Relaxed surfaces of AsIrZr (P63mc)

Miller indices refer to the conventional cell with roughly a = 4.3 Å, c = 28.1 Å. A slab's termination, or an adsorbate's site, needn't be the most stable one. Unless it was free, the lattice is the bulk crystal's, which may come from another functional.

A (0001) slab (8 As, 8 Ir and 8 Zr atoms), relaxed in r2SCAN with the first 16 atoms held:
24
Lattice="4.3094 0 0 -2.1547 3.7321 0 0 0 41.5358" pbc="T T F"
Ir 0 0 11.889
Zr 2.155 1.244 12.781
As 0 0 14.547
Ir 2.155 1.244 15.425
Zr 0 2.488 16.325
As 2.155 1.244 18.112
Ir 0 2.488 18.957
Zr 0 0 19.962
As 0 2.488 21.574
Ir 2.155 1.244 22.439
Zr 0 0 23.313
As 2.155 1.244 25.061
Ir 0 0 25.963
Zr 0 2.488 26.855
As 0 0 28.621
Ir 0 2.488 29.499
As 2.155 1.244 7.711
Ir 0 2.488 8.38
Zr 0 0 9.225
As 0 2.488 10.992
Zr 2.155 1.244 30.406
As 0 2.488 32.198
Ir 2.155 1.244 33.064
Zr 0 0 33.92

A (10-10) slab (24 As, 24 Ir and 24 Zr atoms), relaxed in r2SCAN:
72
Lattice="4.3094 0 0 0 28.1475 0 0 0 28.6843" pbc="T T F"
As 0 3.456 7.559
Ir 0 0.944 7.685
Zr 2.155 1.796 8.688
Ir 2.155 4.408 8.691
As 2.155 6.986 8.888
Zr 2.155 26.59 9.225
Zr 0 5.293 9.89
Ir 0 7.92 9.936
As 0 0.013 10.003
Zr 0 22.844 10.08
Ir 0 25.42 10.135
As 0 10.579 10.241
Ir 2.155 0.772 11.165
As 2.155 3.524 11.167
Zr 2.155 8.835 11.153
Ir 2.155 11.439 11.228
Zr 2.155 19.328 11.279
Ir 2.155 21.952 11.311
As 2.155 14.13 11.358
As 2.155 24.605 11.361
Zr 0 1.769 12.394
Ir 0 4.405 12.402
As 0 7.052 12.399
Zr 0 12.554 12.423
Zr 0 15.788 12.366
Ir 0 18.453 12.513
As 0 21.087 12.522
Zr 0 26.546 12.595
Ir 2.155 7.915 13.644
As 2.155 10.633 13.643
As 2.155 0.061 13.711
Zr 2.155 5.275 13.668
As 2.155 17.546 13.73
Ir 2.155 14.997 13.838
Zr 2.155 22.89 13.814
Ir 2.155 25.536 13.813
Ir 0 0.923 14.846
Zr 0 8.816 14.871
Ir 0 11.463 14.871
As 0 3.473 14.955
As 0 14.135 14.974
Zr 0 19.349 15.017
Ir 0 21.989 15.041
As 0 24.707 15.041
Zr 2.155 12.472 16.09
Ir 2.155 4.38 16.172
As 2.155 7.013 16.162
Zr 2.155 1.715 16.319
Zr 2.155 15.843 16.29
Ir 2.155 18.478 16.282
As 2.155 21.126 16.285
Zr 2.155 26.628 16.262
As 0 0.056 17.326
As 0 10.531 17.323
Zr 0 5.254 17.405
Ir 0 7.879 17.373
Ir 0 14.845 17.519
As 0 17.598 17.517
Zr 0 22.908 17.531
Ir 0 25.512 17.456
As 2.155 24.653 18.443
Ir 2.155 11.346 18.549
Zr 2.155 8.77 18.604
As 2.155 14.087 18.682
Ir 2.155 21.994 18.748
Zr 2.155 19.367 18.794
Zr 0 12.516 19.459
As 0 21.06 19.796
Zr 0 15.87 19.996
Ir 0 18.482 19.994
Ir 2.155 15.018 20.999
As 2.155 17.529 21.125

A (10-13) slab (24 As, 24 Ir and 24 Zr atoms), relaxed in r2SCAN with the first 24 atoms held:
72
Lattice="4.3094 0 0 2.1547 30.2925 0 0 0 24.9489" pbc="T T F"
Ir 4.309 1.319 10.979
As 4.309 8.021 10.968
Zr 2.155 5.901 11.463
Zr 2.155 13.313 11.734
Zr 4.309 17.064 11.887
As 4.309 3.789 11.962
Zr 2.155 20.817 12.041
Ir 2.155 27.417 11.989
Zr 4.309 24.656 12.229
Ir 2.155 8.347 12.436
Zr 2.155 1.688 12.465
Ir 4.309 12.041 12.567
Ir 2.155 15.775 12.713
Ir 4.309 19.521 12.864
Ir 2.155 23.263 13.014
As 2.155 29.854 12.958
Ir 2.155 4.145 13.442
As 2.155 10.778 13.403
As 4.309 14.478 13.536
Zr 4.309 27.77 13.468
As 2.155 18.245 13.696
As 4.309 22.018 13.858
Zr 4.309 8.82 13.963
As 2.155 25.694 13.981
Ir 2.155 2.781 7.735
As 2.155 9.038 7.771
Zr 4.309 7.22 7.921
Zr 4.309 14.693 8.292
As 2.155 5.21 8.419
Zr 2.155 18.44 8.417
Zr 4.309 22.157 8.573
Ir 4.309 28.767 8.717
Zr 4.309 3.101 9.03
Ir 4.309 9.57 9.035
Zr 2.155 25.988 9.148
Ir 2.155 13.477 9.195
Ir 4.309 17.117 9.219
As 2.155 0.914 9.367
Ir 2.155 20.864 9.367
Ir 4.309 24.551 9.562
As 4.309 12.096 9.789
Ir 4.309 5.584 9.967
As 2.155 15.876 10.037
Zr 2.155 29.208 9.989
As 4.309 19.606 10.192
As 2.155 23.324 10.391
Zr 2.155 10.242 10.483
As 4.309 27.109 10.551
As 2.155 6.579 14.391
Ir 4.309 30.217 14.447
Zr 4.309 4.446 14.99
Zr 4.309 11.916 15.198
Zr 2.155 15.681 15.369
Ir 4.309 26.042 15.371
Zr 4.309 19.447 15.522
As 2.155 2.296 15.55
Zr 2.155 23.346 15.722
Ir 4.309 6.914 15.819
Zr 4.309 0.077 15.992
Ir 2.155 10.538 15.96
Ir 4.309 14.388 16.15
Ir 2.155 18.148 16.3
Ir 4.309 21.906 16.431
As 4.309 28.382 16.435
Ir 4.309 2.471 16.725
As 4.309 9.531 16.819
As 2.155 13.081 16.772
As 4.309 16.865 16.914
Zr 2.155 26.366 16.909
Zr 2.155 7.828 17.002
As 2.155 20.704 17.025
As 4.309 24.424 17.385
